Relaxed surfaces of CaCuAl2 (Cmcm)

Miller indices refer to the conventional cell with roughly a = 4.2 Å, b = 10.3 Å, c = 7.0 Å. A slab's termination, or an adsorbate's site, needn't be the most stable one. Unless it was free, the lattice is the bulk crystal's, which may come from another functional.

A (010) slab with H added as an adsorbate (Al16Ca8Cu8H), relaxed in RPBE with the first 18 atoms held:
33
Lattice="-8.292 0 0 -4.146 -7.1984 0 0 0 24.6186" pbc="T T F"
Ca -8.292 -1.8 6.435
Ca -4.146 -1.8 6.435
Al -10.365 -6.759 7.56
Al -6.219 -6.759 7.56
Al -10.365 -4.038 7.56
Al -6.219 -4.038 7.56
Cu -8.292 -5.399 8.072
Cu -4.146 -5.399 8.072
Cu -6.219 -1.8 8.697
Cu -2.073 -1.8 8.697
Al -8.292 -3.199 9.383
Al -4.146 -3.199 9.383
Al -8.292 -0.4 9.383
Al -4.146 -0.4 9.383
Ca -10.365 -5.399 10.518
Ca -6.219 -5.399 10.518
Ca -6.219 -1.8 11.601
Ca -2.073 -1.8 11.601
Al -8.3 -3.994 12.747
Al -4.138 -3.994 12.747
Al -8.289 -6.791 12.785
Al -4.149 -6.791 12.785
Cu -6.219 -5.383 13.364
Cu -10.365 -5.406 13.467
Cu -8.295 -1.803 14.081
Cu -4.143 -1.803 14.081
Al -6.219 -3.188 14.575
Al -2.073 -3.177 14.598
Al -6.219 -0.456 14.608
Al -2.073 -0.456 14.582
Ca -8.205 -5.463 15.719
Ca -4.233 -5.463 15.719
H -6.219 -6.848 16.168

A (010) slab with H added as an adsorbate (Al16Ca8Cu8H), relaxed in RPBE with the first 18 atoms held:
33
Lattice="-8.292 0 0 -4.146 -7.1984 0 0 0 24.6186" pbc="T T F"
Ca -8.292 -1.8 6.435
Ca -4.146 -1.8 6.435
Al -10.365 -6.759 7.56
Al -6.219 -6.759 7.56
Al -10.365 -4.038 7.56
Al -6.219 -4.038 7.56
Cu -8.292 -5.399 8.072
Cu -4.146 -5.399 8.072
Cu -6.219 -1.8 8.697
Cu -2.073 -1.8 8.697
Al -8.292 -3.199 9.383
Al -4.146 -3.199 9.383
Al -8.292 -0.4 9.383
Al -4.146 -0.4 9.383
Ca -10.365 -5.399 10.518
Ca -6.219 -5.399 10.518
Ca -6.219 -1.8 11.601
Ca -2.073 -1.8 11.601
Al -8.286 -6.781 12.78
Al -4.152 -6.781 12.78
Al -8.286 -4.016 12.78
Al -4.152 -4.016 12.78
Cu -10.365 -5.399 13.431
Cu -6.219 -5.399 13.511
Cu -8.292 -1.8 14.057
Cu -4.146 -1.8 14.057
Al -2.073 -3.144 14.463
Al -6.219 -0.455 14.463
Al -6.219 -3.166 14.597
Al -2.073 -0.433 14.597
Ca -8.526 -5.399 15.907
Ca -3.912 -5.399 15.907
H -10.365 -5.399 17.173

A (010) slab with N added as an adsorbate (Al16Ca8Cu8N), relaxed in RPBE with the first 18 atoms held:
33
Lattice="-8.292 0 0 -4.146 -7.1984 0 0 0 24.6186" pbc="T T F"
Ca -8.292 -1.8 6.435
Ca -4.146 -1.8 6.435
Al -10.365 -6.759 7.56
Al -6.219 -6.759 7.56
Al -10.365 -4.038 7.56
Al -6.219 -4.038 7.56
Cu -8.292 -5.399 8.072
Cu -4.146 -5.399 8.072
Cu -6.219 -1.8 8.697
Cu -2.073 -1.8 8.697
Al -8.292 -3.199 9.383
Al -4.146 -3.199 9.383
Al -8.292 -0.4 9.383
Al -4.146 -0.4 9.383
Ca -10.365 -5.399 10.518
Ca -6.219 -5.399 10.518
Ca -6.219 -1.8 11.601
Ca -2.073 -1.8 11.601
Al -8.297 -6.803 12.72
Al -4.141 -6.803 12.72
Al -8.293 -4.03 12.746
Al -4.145 -4.03 12.746
Cu -10.365 -5.429 13.428
Cu -6.219 -5.438 13.445
Cu -8.296 -1.822 14.001
Cu -4.142 -1.822 14.001
Al -2.073 -3.213 14.533
Al -6.219 -3.14 14.466
Al -6.219 -0.438 14.538
Al -2.073 -0.518 14.647
N -6.219 -6.335 15.821
Ca -8.2 -5.396 15.819
Ca -4.238 -5.396 15.819

A (010) slab with N added as an adsorbate (Al16Ca8Cu8N), relaxed in RPBE with the first 18 atoms held:
33
Lattice="-8.292 0 0 -4.146 -7.1984 0 0 0 24.6186" pbc="T T F"
Ca -8.292 -1.8 6.435
Ca -4.146 -1.8 6.435
Al -10.365 -6.759 7.56
Al -6.219 -6.759 7.56
Al -10.365 -4.038 7.56
Al -6.219 -4.038 7.56
Cu -8.292 -5.399 8.072
Cu -4.146 -5.399 8.072
Cu -6.219 -1.8 8.697
Cu -2.073 -1.8 8.697
Al -8.292 -3.199 9.383
Al -4.146 -3.199 9.383
Al -8.292 -0.4 9.383
Al -4.146 -0.4 9.383
Ca -10.365 -5.399 10.518
Ca -6.219 -5.399 10.518
Ca -6.219 -1.8 11.601
Ca -2.073 -1.8 11.601
Al -8.247 -6.824 12.727
Al -4.191 -6.824 12.727
Al -8.247 -3.973 12.727
Al -4.191 -3.973 12.727
Cu -10.365 -5.399 13.227
Cu -6.219 -5.399 13.416
Cu -8.292 -1.8 14.147
Cu -4.146 -1.8 14.147
Al -2.073 -3.382 14.612
Al -6.219 -3.113 14.587
Al -2.073 -0.486 14.587
Al -6.219 -0.217 14.612
N -10.365 -5.399 15.406
Ca -8.162 -5.399 15.791
Ca -4.276 -5.399 15.791
